Relaxed surfaces of Mo2N (I41/amd)

Miller indices refer to the conventional cell with roughly a = 4.2 Å, c = 8.0 Å. A slab's termination, or an adsorbate's site, needn't be the most stable one. Unless it was free, the lattice is the bulk crystal's, which may come from another functional.

A (001) slab with O added as an adsorbate (Mo16N8O), relaxed in RPBE with the first 12 atoms held:
25
Lattice="4.2709 4.2709 0 -4.2709 4.2709 0 0 0 20.8019" pbc="T T F"
N 0 1.068 5.96
N 0 5.339 5.96
Mo 0 3.203 6.201
Mo 0 7.474 6.201
Mo -2.135 5.339 6.339
Mo 2.135 5.339 6.339
Mo -2.135 3.203 8.058
N 0 3.203 8.142
Mo 2.135 3.203 8.058
N 0 7.474 8.142
Mo 0 1.068 8.226
Mo 0 5.339 8.226
N 2.138 3.201 10.15
N -2.134 3.202 10.228
Mo 2.139 5.301 10.279
Mo -2.133 5.372 10.263
Mo -0.04 3.198 10.465
Mo 0.041 7.47 10.471
Mo -0.001 1.082 12.106
Mo -0.011 5.335 12.106
Mo 2.131 3.208 12.168
N 2.136 5.308 12.421
N -2.135 5.361 12.394
Mo -2.167 3.185 12.57
O -2.237 3.218 14.279

A (001) slab with O added as an adsorbate (Mo16N8O), relaxed in RPBE with the first 12 atoms held:
25
Lattice="4.2709 4.2709 0 -4.2709 4.2709 0 0 0 20.8019" pbc="T T F"
N 0 1.068 5.96
N 0 5.339 5.96
Mo 0 3.203 6.201
Mo 0 7.474 6.201
Mo -2.135 5.339 6.339
Mo 2.135 5.339 6.339
Mo -2.135 3.203 8.058
N 0 3.203 8.142
Mo 2.135 3.203 8.058
N 0 7.474 8.142
Mo 0 1.068 8.226
Mo 0 5.339 8.226
N -2.142 3.183 10.23
N 2.142 3.183 10.231
Mo 0 3.269 10.34
Mo -2.181 5.316 10.357
Mo 2.18 5.316 10.357
Mo 0 7.381 10.415
Mo 0 5.436 12.131
Mo 0 1.15 12.216
Mo -1.848 3.195 12.256
Mo 1.848 3.196 12.256
N -2.081 5.329 12.528
N 2.081 5.329 12.528
O 0.001 2.738 13.449
